Relaxed surfaces of Hf6ON (R-3)

Miller indices refer to the conventional cell with roughly a = 5.6 Å, c = 15.5 Å. A slab's termination, or an adsorbate's site, needn't be the most stable one. Unless it was free, the lattice is the bulk crystal's, which may come from another functional.

A (0001) slab (24 Hf, 4 N and 4 O atoms), relaxed in RPBE:
32
Lattice="5.622 0 0 0 9.7376 0 0 0 25.4436" pbc="T T F"
O 0.005 -0.001 7.81
Hf 1.809 0.082 8.845
Hf 4.612 1.553 8.753
Hf 4.77 8.09 8.807
Hf 1.873 3.233 8.932
Hf 4.724 4.91 8.86
Hf 1.868 6.494 8.938
N 2.827 1.618 10.135
N 5.615 6.492 10.142
Hf 3.719 0.017 11.381
Hf 0.968 1.641 11.399
Hf 3.772 3.194 11.377
Hf 0.894 4.886 11.388
Hf 3.788 6.52 11.381
Hf 0.935 8.08 11.381
O 0.014 3.265 12.724
O 2.797 8.096 12.72
Hf 1.843 9.72 14.044
Hf 4.714 1.606 14.062
Hf 1.876 3.281 14.063
Hf 4.645 4.841 14.062
Hf 1.917 6.474 14.055
Hf 4.661 8.166 14.067
N 5.606 0.005 15.309
N 2.818 4.868 15.301
Hf 0.943 4.867 16.505
Hf 0.938 8.128 16.511
Hf 1.002 1.541 16.599
Hf 3.663 3.27 16.637
Hf 3.709 6.45 16.584
Hf 3.821 0.07 16.69
O 2.806 1.624 17.633

A (0001) slab with N added as an adsorbate (24 Hf, 5 N and 4 O atoms), relaxed in RPBE with the first 23 atoms held:
33
Lattice="5.622 0 0 0 9.7376 0 0 0 25.4436" pbc="T T F"
O 0.005 -0.001 6.56
Hf 4.612 1.553 7.503
Hf 1.809 0.082 7.595
Hf 4.724 4.91 7.61
Hf 4.77 8.09 7.557
Hf 1.873 3.233 7.682
Hf 1.868 6.494 7.688
N 2.827 1.618 8.885
N 5.615 6.492 8.892
Hf 3.719 0.017 10.131
Hf 0.968 1.641 10.149
Hf 3.772 3.194 10.127
Hf 0.894 4.886 10.138
Hf 3.788 6.52 10.131
Hf 0.935 8.08 10.131
O 0.014 3.265 11.474
O 2.797 8.096 11.47
Hf 4.714 1.606 12.812
Hf 1.876 3.281 12.813
Hf 4.645 4.841 12.812
Hf 1.917 6.474 12.805
Hf 4.661 8.166 12.817
Hf 1.843 9.72 12.794
N 2.833 4.874 14.045
N 5.569 9.732 14.092
Hf 0.953 4.862 15.239
Hf 0.988 1.597 15.304
Hf 1.031 8.132 15.34
Hf 3.664 3.287 15.409
Hf 3.703 6.47 15.437
Hf 3.741 0.023 15.531
N 2.836 8.099 16.32
O 2.772 1.658 16.375

A (0001) slab with N added as an adsorbate (24 Hf, 5 N and 4 O atoms), relaxed in RPBE with the first 23 atoms held:
33
Lattice="5.622 0 0 0 9.7376 0 0 0 25.4436" pbc="T T F"
O 0.005 -0.001 6.56
Hf 4.612 1.553 7.503
Hf 1.809 0.082 7.595
Hf 4.724 4.91 7.61
Hf 4.77 8.09 7.557
Hf 1.873 3.233 7.682
Hf 1.868 6.494 7.688
N 2.827 1.618 8.885
N 5.615 6.492 8.892
Hf 3.719 0.017 10.131
Hf 0.968 1.641 10.149
Hf 3.772 3.194 10.127
Hf 0.894 4.886 10.138
Hf 3.788 6.52 10.131
Hf 0.935 8.08 10.131
O 0.014 3.265 11.474
O 2.797 8.096 11.47
Hf 4.714 1.606 12.812
Hf 1.876 3.281 12.813
Hf 4.645 4.841 12.812
Hf 1.917 6.474 12.805
Hf 4.661 8.166 12.817
Hf 1.843 9.72 12.794
N 2.826 4.882 14.058
N 5.591 9.729 14.104
Hf 1.001 1.618 15.333
Hf 0.967 4.835 15.253
Hf 3.65 3.279 15.424
Hf 0.859 8.148 15.354
Hf 3.696 6.459 15.47
Hf 3.835 0.083 15.553
N 4.659 8.072 16.34
O 2.777 1.654 16.433

A (0001) slab (24 Hf, 4 N and 4 O atoms), relaxed in r2SCAN:
32
Lattice="5.5602 0 0 0 9.6306 0 0 0 25.3068" pbc="T T F"
O 0.001 9.628 7.801
Hf 4.558 1.534 8.717
Hf 1.786 0.085 8.812
Hf 4.68 4.86 8.829
Hf 4.721 8 8.772
Hf 1.847 3.189 8.908
Hf 1.846 6.433 8.912
N 2.797 1.601 10.096
N 5.553 6.421 10.105
Hf 3.672 0.015 11.335
Hf 3.736 3.158 11.328
Hf 0.883 4.829 11.338
Hf 3.747 6.452 11.331
Hf 0.929 7.989 11.333
Hf 0.955 1.629 11.354
O 0.015 3.232 12.656
O 2.766 8.004 12.651
Hf 4.669 1.59 13.972
Hf 1.852 3.246 13.974
Hf 4.593 4.784 13.975
Hf 1.897 6.406 13.968
Hf 4.604 8.078 13.979
Hf 1.825 9.607 13.953
N 5.543 0.004 15.211
N 2.787 4.815 15.202
Hf 0.934 4.803 16.395
Hf 0.933 8.047 16.399
Hf 0.994 1.52 16.495
Hf 3.62 3.235 16.535
Hf 3.66 6.375 16.478
Hf 3.783 0.071 16.59
O 2.779 1.607 17.505

A (0001) slab with H added as an adsorbate (1 H, 48 Hf, 8 N and 8 O atoms), relaxed in r2SCAN with the first 34 atoms held:
65
Lattice="5.5602 9.6306 0 -5.5602 9.6306 0 0 0 25.3068" pbc="T T F"
O -5.559 9.628 6.551
O 0.001 9.628 6.551
Hf -0.839 8 7.522
Hf -1.002 11.165 7.467
Hf 4.558 11.165 7.467
Hf -0.839 17.631 7.522
Hf -0.88 4.86 7.579
Hf -3.774 9.716 7.562
Hf 1.786 9.716 7.562
Hf -0.88 14.491 7.579
Hf -3.714 6.433 7.662
Hf 1.846 6.433 7.662
Hf -3.714 12.819 7.658
Hf 1.847 12.819 7.658
N -2.763 11.232 8.846
N 2.797 11.232 8.846
N -0.007 6.421 8.855
N -0.007 16.051 8.855
Hf -1.824 3.158 10.078
Hf 0.883 4.829 10.088
Hf -1.813 6.452 10.081
Hf 0.929 7.989 10.083
Hf -1.888 9.646 10.085
Hf 3.672 9.646 10.085
Hf -4.606 11.259 10.104
Hf 0.955 11.259 10.104
Hf -1.824 12.789 10.078
Hf 0.883 14.46 10.088
Hf -1.813 16.082 10.081
Hf 0.929 17.62 10.083
O 0.015 3.232 11.406
O -2.795 8.004 11.401
O 2.766 8.004 11.401
O 0.015 12.862 11.406
Hf -0.894 1.587 12.719
Hf 1.851 3.249 12.726
Hf -0.97 4.779 12.704
Hf -3.654 6.405 12.727
Hf 1.891 6.403 12.721
Hf -0.955 8.092 12.722
Hf 4.603 8.071 12.724
Hf -3.736 9.606 12.704
Hf 1.826 9.609 12.699
Hf -0.894 11.226 12.716
Hf 1.859 12.875 12.73
Hf -0.964 14.413 12.73
N -2.751 4.808 13.974
N -0.019 9.647 13.953
N 5.536 9.627 13.963
N -2.775 14.446 13.951
Hf -4.624 8.058 15.15
Hf 0.923 8.055 15.145
Hf 0.954 14.441 15.136
Hf 0.905 4.805 15.152
Hf -1.849 6.396 15.204
Hf 3.635 6.372 15.23
Hf -4.574 11.153 15.244
Hf 0.985 11.153 15.243
Hf -1.793 9.702 15.337
Hf 3.777 9.691 15.334
Hf 3.634 12.845 15.318
Hf -1.954 12.875 15.292
H -0.978 4.811 16.187
O -2.792 11.243 16.259
O 2.772 11.234 16.255

A (0001) slab with H added as an adsorbate (1 H, 48 Hf, 8 N and 8 O atoms), relaxed in r2SCAN with the first 34 atoms held:
65
Lattice="5.5602 9.6306 0 -5.5602 9.6306 0 0 0 25.3068" pbc="T T F"
O -5.559 9.628 6.551
O 0.001 9.628 6.551
Hf -0.839 8 7.522
Hf -1.002 11.165 7.467
Hf 4.558 11.165 7.467
Hf -0.839 17.631 7.522
Hf -0.88 4.86 7.579
Hf -3.774 9.716 7.562
Hf 1.786 9.716 7.562
Hf -0.88 14.491 7.579
Hf -3.714 6.433 7.662
Hf 1.846 6.433 7.662
Hf -3.714 12.819 7.658
Hf 1.847 12.819 7.658
N -2.763 11.232 8.846
N 2.797 11.232 8.846
N -0.007 6.421 8.855
N -0.007 16.051 8.855
Hf -1.824 3.158 10.078
Hf 0.883 4.829 10.088
Hf -1.813 6.452 10.081
Hf 0.929 7.989 10.083
Hf -1.888 9.646 10.085
Hf 3.672 9.646 10.085
Hf -4.606 11.259 10.104
Hf 0.955 11.259 10.104
Hf -1.824 12.789 10.078
Hf 0.883 14.46 10.088
Hf -1.813 16.082 10.081
Hf 0.929 17.62 10.083
O 0.015 3.232 11.406
O -2.795 8.004 11.401
O 2.766 8.004 11.401
O 0.015 12.862 11.406
Hf -0.901 1.585 12.708
Hf 1.85 3.245 12.718
Hf -0.963 4.784 12.73
Hf -3.666 6.411 12.72
Hf 1.894 6.409 12.724
Hf -0.96 8.08 12.732
Hf 4.611 8.08 12.718
Hf -3.739 9.614 12.698
Hf 1.826 9.602 12.705
Hf -0.889 11.223 12.722
Hf 1.853 12.88 12.723
Hf -0.968 14.407 12.727
N -2.777 4.82 13.957
N -0.006 9.638 13.965
N 5.542 9.638 13.95
N -2.778 14.436 13.958
Hf -4.637 8.053 15.147
Hf 0.948 4.852 15.153
Hf -1.871 6.346 15.227
Hf 3.696 6.4 15.191
Hf 0.875 8.029 15.164
Hf -4.581 11.156 15.237
Hf 0.941 14.43 15.155
Hf -1.819 9.712 15.304
Hf 3.776 9.691 15.328
Hf 0.99 11.141 15.262
Hf 3.631 12.835 15.267
Hf -1.948 12.873 15.301
H 0.013 6.418 16.166
O -2.79 11.245 16.256
O 2.778 11.235 16.259

A (0001) slab with H added as an adsorbate (1 H, 48 Hf, 8 N and 8 O atoms), relaxed in r2SCAN with the first 34 atoms held:
65
Lattice="5.5602 9.6306 0 -5.5602 9.6306 0 0 0 25.3068" pbc="T T F"
O -5.559 9.628 6.551
O 0.001 9.628 6.551
Hf -0.839 8 7.522
Hf -1.002 11.165 7.467
Hf 4.558 11.165 7.467
Hf -0.839 17.631 7.522
Hf -0.88 4.86 7.579
Hf -3.774 9.716 7.562
Hf 1.786 9.716 7.562
Hf -0.88 14.491 7.579
Hf -3.714 6.433 7.662
Hf 1.846 6.433 7.662
Hf -3.714 12.819 7.658
Hf 1.847 12.819 7.658
N -2.763 11.232 8.846
N 2.797 11.232 8.846
N -0.007 6.421 8.855
N -0.007 16.051 8.855
Hf -1.824 3.158 10.078
Hf 0.883 4.829 10.088
Hf -1.813 6.452 10.081
Hf 0.929 7.989 10.083
Hf -1.888 9.646 10.085
Hf 3.672 9.646 10.085
Hf -4.606 11.259 10.104
Hf 0.955 11.259 10.104
Hf -1.824 12.789 10.078
Hf 0.883 14.46 10.088
Hf -1.813 16.082 10.081
Hf 0.929 17.62 10.083
O 0.015 3.232 11.406
O -2.795 8.004 11.401
O 2.766 8.004 11.401
O 0.015 12.862 11.406
Hf -0.887 1.591 12.724
Hf 1.857 3.245 12.721
Hf -0.96 4.786 12.734
Hf -3.663 6.406 12.728
Hf 1.902 6.406 12.719
Hf -0.957 8.077 12.726
Hf 4.603 8.081 12.723
Hf -3.734 9.61 12.699
Hf 1.824 9.605 12.702
Hf -0.896 11.215 12.72
Hf 1.845 12.878 12.739
Hf -0.966 14.412 12.721
N -2.768 4.813 13.938
N -2.764 14.444 13.947
N -0.019 9.629 13.958
N 5.544 9.633 13.954
Hf 0.952 4.806 15.137
Hf -4.632 8.056 15.14
Hf -1.913 6.372 15.237
Hf 3.673 6.371 15.229
Hf 0.922 8.04 15.151
Hf 0.989 11.137 15.248
Hf -4.574 11.157 15.243
Hf 0.943 14.446 15.17
Hf -1.784 9.693 15.343
Hf 3.789 9.718 15.34
Hf -1.93 12.866 15.287
Hf 3.615 12.87 15.283
O -2.78 11.238 16.254
O 2.761 11.239 16.261
H 2.731 14.458 16.395

A (0001) slab with N added as an adsorbate (48 Hf, 9 N and 8 O atoms), relaxed in r2SCAN with the first 34 atoms held:
65
Lattice="5.5602 9.6306 0 -5.5602 9.6306 0 0 0 25.3068" pbc="T T F"
O -5.559 9.628 6.551
O 0.001 9.628 6.551
Hf -0.839 8 7.522
Hf -1.002 11.165 7.467
Hf 4.558 11.165 7.467
Hf -0.839 17.631 7.522
Hf -0.88 4.86 7.579
Hf -3.774 9.716 7.562
Hf 1.786 9.716 7.562
Hf -0.88 14.491 7.579
Hf -3.714 6.433 7.662
Hf 1.846 6.433 7.662
Hf -3.714 12.819 7.658
Hf 1.847 12.819 7.658
N -2.763 11.232 8.846
N 2.797 11.232 8.846
N -0.007 6.421 8.855
N -0.007 16.051 8.855
Hf -1.824 3.158 10.078
Hf 0.883 4.829 10.088
Hf -1.813 6.452 10.081
Hf 0.929 7.989 10.083
Hf -1.888 9.646 10.085
Hf 3.672 9.646 10.085
Hf -4.606 11.259 10.104
Hf 0.955 11.259 10.104
Hf -1.824 12.789 10.078
Hf 0.883 14.46 10.088
Hf -1.813 16.082 10.081
Hf 0.929 17.62 10.083
O 0.015 3.232 11.406
O -2.795 8.004 11.401
O 2.766 8.004 11.401
O 0.015 12.862 11.406
Hf -0.9 1.591 12.702
Hf 1.854 3.246 12.718
Hf -0.964 4.793 12.734
Hf -3.65 6.406 12.716
Hf 1.909 6.404 12.709
Hf -0.953 8.08 12.711
Hf 4.619 8.073 12.727
Hf -3.755 9.591 12.697
Hf 1.825 9.607 12.696
Hf -0.896 11.208 12.715
Hf 1.853 12.869 12.719
Hf -0.961 14.409 12.719
N -2.76 14.442 13.931
N -2.766 4.815 13.954
N -0.054 9.631 13.982
N 5.529 9.625 13.966
Hf 0.966 4.829 15.146
Hf 1 8.039 15.108
Hf 0.922 14.413 15.12
Hf 3.668 6.359 15.234
Hf 1.003 11.15 15.237
Hf -4.586 11.202 15.18
Hf -1.927 6.397 15.333
Hf -4.589 8.05 15.274
Hf 3.773 9.697 15.334
Hf -1.949 12.87 15.294
Hf 3.624 12.868 15.294
Hf -1.857 9.627 15.415
N -2.781 8.011 16.206
O 2.78 11.241 16.249
O -2.814 11.254 16.23

A (0001) slab with N added as an adsorbate (48 Hf, 9 N and 8 O atoms), relaxed in r2SCAN with the first 34 atoms held:
65
Lattice="5.5602 9.6306 0 -5.5602 9.6306 0 0 0 25.3068" pbc="T T F"
O -5.559 9.628 6.551
O 0.001 9.628 6.551
Hf -0.839 8 7.522
Hf -1.002 11.165 7.467
Hf 4.558 11.165 7.467
Hf -0.839 17.631 7.522
Hf -0.88 4.86 7.579
Hf -3.774 9.716 7.562
Hf 1.786 9.716 7.562
Hf -0.88 14.491 7.579
Hf -3.714 6.433 7.662
Hf 1.846 6.433 7.662
Hf -3.714 12.819 7.658
Hf 1.847 12.819 7.658
N -2.763 11.232 8.846
N 2.797 11.232 8.846
N -0.007 6.421 8.855
N -0.007 16.051 8.855
Hf -1.824 3.158 10.078
Hf 0.883 4.829 10.088
Hf -1.813 6.452 10.081
Hf 0.929 7.989 10.083
Hf -1.888 9.646 10.085
Hf 3.672 9.646 10.085
Hf -4.606 11.259 10.104
Hf 0.955 11.259 10.104
Hf -1.824 12.789 10.078
Hf 0.883 14.46 10.088
Hf -1.813 16.082 10.081
Hf 0.929 17.62 10.083
O 0.015 3.232 11.406
O -2.795 8.004 11.401
O 2.766 8.004 11.401
O 0.015 12.862 11.406
Hf -0.924 8.086 12.625
Hf -0.89 1.587 12.718
Hf 1.862 3.239 12.712
Hf -0.96 4.802 12.744
Hf -3.646 6.416 12.744
Hf 1.896 6.404 12.698
Hf 4.608 8.078 12.719
Hf -3.735 9.595 12.689
Hf 1.83 9.597 12.709
Hf -0.906 11.22 12.707
Hf 1.856 12.877 12.717
Hf -0.964 14.409 12.733
N -2.768 14.449 13.947
N -0.006 0.017 13.961
N -2.764 4.817 13.958
N -0.041 9.59 13.961
Hf 0.972 4.771 15.132
Hf 0.872 17.669 15.145
Hf 3.657 6.397 15.214
Hf 0.885 8.042 15.243
Hf -4.565 11.166 15.235
Hf 0.991 11.206 15.19
Hf 0.944 14.441 15.155
Hf 3.762 9.704 15.333
Hf -1.944 12.86 15.314
Hf 3.619 12.865 15.289
Hf -1.906 6.374 15.354
Hf -1.759 9.688 15.39
N -0.936 7.97 16.181
O 2.756 11.248 16.242
O -2.793 11.231 16.28

A (0001) slab with CO added as an adsorbate (1 C, 48 Hf, 8 N and 9 O atoms), relaxed in r2SCAN with the first 34 atoms held:
66
Lattice="5.5602 9.6306 0 -5.5602 9.6306 0 0 0 25.3068" pbc="T T F"
O -5.559 9.628 6.551
O 0.001 9.628 6.551
Hf -0.839 8 7.522
Hf -1.002 11.165 7.467
Hf 4.558 11.165 7.467
Hf -0.839 17.631 7.522
Hf -0.88 4.86 7.579
Hf -3.774 9.716 7.562
Hf 1.786 9.716 7.562
Hf -0.88 14.491 7.579
Hf -3.714 6.433 7.662
Hf 1.846 6.433 7.662
Hf -3.714 12.819 7.658
Hf 1.847 12.819 7.658
N -2.763 11.232 8.846
N 2.797 11.232 8.846
N -0.007 6.421 8.855
N -0.007 16.051 8.855
Hf -1.824 3.158 10.078
Hf 0.883 4.829 10.088
Hf -1.813 6.452 10.081
Hf 0.929 7.989 10.083
Hf -1.888 9.646 10.085
Hf 3.672 9.646 10.085
Hf -4.606 11.259 10.104
Hf 0.955 11.259 10.104
Hf -1.824 12.789 10.078
Hf 0.883 14.46 10.088
Hf -1.813 16.082 10.081
Hf 0.929 17.62 10.083
O 0.015 3.232 11.406
O -2.795 8.004 11.401
O 2.766 8.004 11.401
O 0.015 12.862 11.406
Hf -0.879 1.578 12.708
Hf -0.957 4.802 12.725
Hf -3.671 6.404 12.713
Hf 1.895 6.408 12.714
Hf -0.931 8.092 12.687
Hf 4.612 8.076 12.72
Hf -3.725 9.595 12.681
Hf 1.845 9.625 12.675
Hf -0.91 11.221 12.722
Hf 1.859 12.877 12.694
Hf -0.986 14.387 12.739
Hf 1.831 3.264 12.765
N -2.778 4.809 13.926
N 2.756 4.812 13.988
N -5.544 9.634 13.955
N -0.024 9.655 13.968
Hf 1.011 8.1 15.143
Hf 0.922 14.383 15.134
Hf 0.919 17.656 15.132
Hf -1.933 6.331 15.25
Hf -4.534 11.142 15.23
Hf 1.04 11.21 15.207
Hf 3.669 12.849 15.222
Hf -1.833 16.027 15.187
Hf 0.938 4.997 15.258
Hf 3.817 9.707 15.346
Hf -1.974 12.883 15.358
Hf -1.711 9.62 15.476
O 2.806 11.26 16.236
C -0.802 7.913 16.344
O -2.768 11.214 16.292
O -0.091 6.691 16.455

A (0001) slab with CO added as an adsorbate (1 C, 48 Hf, 8 N and 9 O atoms), relaxed in r2SCAN with the first 34 atoms held:
66
Lattice="5.5602 9.6306 0 -5.5602 9.6306 0 0 0 25.3068" pbc="T T F"
O -5.559 9.628 6.551
O 0.001 9.628 6.551
Hf -0.839 8 7.522
Hf -1.002 11.165 7.467
Hf 4.558 11.165 7.467
Hf -0.839 17.631 7.522
Hf -0.88 4.86 7.579
Hf -3.774 9.716 7.562
Hf 1.786 9.716 7.562
Hf -0.88 14.491 7.579
Hf -3.714 6.433 7.662
Hf 1.846 6.433 7.662
Hf -3.714 12.819 7.658
Hf 1.847 12.819 7.658
N -2.763 11.232 8.846
N 2.797 11.232 8.846
N -0.007 6.421 8.855
N -0.007 16.051 8.855
Hf -1.824 3.158 10.078
Hf 0.883 4.829 10.088
Hf -1.813 6.452 10.081
Hf 0.929 7.989 10.083
Hf -1.888 9.646 10.085
Hf 3.672 9.646 10.085
Hf -4.606 11.259 10.104
Hf 0.955 11.259 10.104
Hf -1.824 12.789 10.078
Hf 0.883 14.46 10.088
Hf -1.813 16.082 10.081
Hf 0.929 17.62 10.083
O 0.015 3.232 11.406
O -2.795 8.004 11.401
O 2.766 8.004 11.401
O 0.015 12.862 11.406
Hf -0.895 1.58 12.721
Hf -0.971 4.775 12.716
Hf 1.892 6.395 12.692
Hf -0.94 8.088 12.693
Hf 4.595 8.057 12.711
Hf -3.748 9.594 12.702
Hf 1.826 9.612 12.688
Hf -0.891 11.226 12.702
Hf -3.693 12.863 12.715
Hf 1.843 12.89 12.73
Hf -3.62 6.414 12.757
Hf -0.953 14.446 12.752
N -0.01 9.643 13.925
N -2.747 4.84 13.986
N 5.526 9.598 13.96
N -2.766 14.439 13.961
Hf 0.927 4.718 15.153
Hf 0.9 8.048 15.164
Hf -4.567 11.12 15.242
Hf 0.973 11.189 15.214
Hf 0.987 14.47 15.18
Hf 0.893 17.652 15.164
Hf 3.492 6.381 15.32
Hf -1.816 9.677 15.262
Hf 3.755 9.692 15.311
Hf -1.893 12.81 15.273
Hf 3.616 12.835 15.259
Hf -1.701 6.341 15.394
O -2.766 11.213 16.234
O 2.767 11.218 16.235
C 0.156 6.373 16.395
O 1.571 6.371 16.505

A (0001) slab with Hf12O3 beyond the crystal's formula (18 Hf, 1 N and 4 O atoms), relaxed in r2SCAN:
23
Lattice="5.5602 0 0 -2.7801 4.8153 0 0 0 30.4602" pbc="T T F"
O 0 0 7.928
Hf 1.812 0.003 8.902
Hf 4.652 1.568 8.902
Hf 1.876 3.245 8.902
Hf 0.909 1.608 11.334
Hf -1.842 3.224 11.334
Hf 0.933 4.798 11.334
O 0 3.21 12.661
Hf -0.882 1.594 13.978
Hf 1.841 3.254 13.978
Hf -0.959 4.783 13.978
N 0 0 15.23
Hf 3.739 0.033 16.483
Hf 0.939 1.561 16.483
Hf 3.663 3.222 16.483
O 2.78 1.605 17.799
Hf 1.847 0.017 19.126
Hf 4.622 1.591 19.126
Hf 1.871 3.207 19.126
Hf 0.904 1.571 21.558
Hf -1.872 3.247 21.558
Hf 0.968 4.813 21.558
O 0 0 22.532

A (0001) slab with Hf12O4 beyond the crystal's formula (24 Hf, 2 N and 6 O atoms), relaxed in r2SCAN:
32
Lattice="5.5602 0 0 0 9.6306 0 0 0 25.3068" pbc="T T F"
O 2.777 4.836 7.869
O 5.553 9.612 7.877
Hf 0.821 1.589 8.838
Hf 3.743 3.295 8.848
Hf 3.735 0.006 8.889
Hf 0.988 4.746 8.852
Hf 3.688 6.386 8.894
Hf 0.889 8.058 8.873
N 0.004 3.21 10.129
Hf 1.85 0.008 11.31
Hf 4.634 1.628 11.332
Hf 4.666 4.809 11.339
Hf 1.829 6.439 11.318
Hf 4.655 8.034 11.3
Hf 1.819 3.169 11.357
O 5.528 6.464 12.645
O 2.813 1.562 12.662
Hf 0.961 4.856 13.95
Hf 0.951 1.586 13.989
Hf 3.675 3.217 13.967
Hf 3.706 6.397 13.975
Hf 0.93 8.018 13.997
Hf 3.686 9.622 14.006
N 2.776 4.816 15.178
Hf 4.653 1.64 16.413
Hf 4.606 8.019 16.418
Hf 1.891 9.598 16.434
Hf 1.792 3.28 16.455
Hf 4.598 4.73 16.458
Hf 1.959 6.437 16.468
O 0.003 3.189 17.438
O 2.787 8.044 17.43

A (0001) slab with O beyond the crystal's formula (12 Hf, 2 N and 3 O atoms), relaxed in r2SCAN:
17
Lattice="5.5602 0 0 -2.7801 4.8153 0 0 0 25.3068" pbc="T T F"
O 0 0 7.826
Hf 1.801 0.064 8.828
Hf 4.604 1.527 8.828
Hf 1.936 3.224 8.828
N 2.78 1.605 10.109
Hf 3.671 0.016 11.342
Hf 0.959 1.629 11.342
Hf 3.711 3.171 11.342
O 0 3.21 12.653
Hf -0.89 1.589 13.965
Hf 1.849 3.25 13.965
Hf -0.959 4.792 13.965
N 0 0 15.198
Hf 3.736 0.078 16.479
Hf 0.979 1.541 16.479
Hf 3.625 3.197 16.479
O 2.78 1.605 17.481
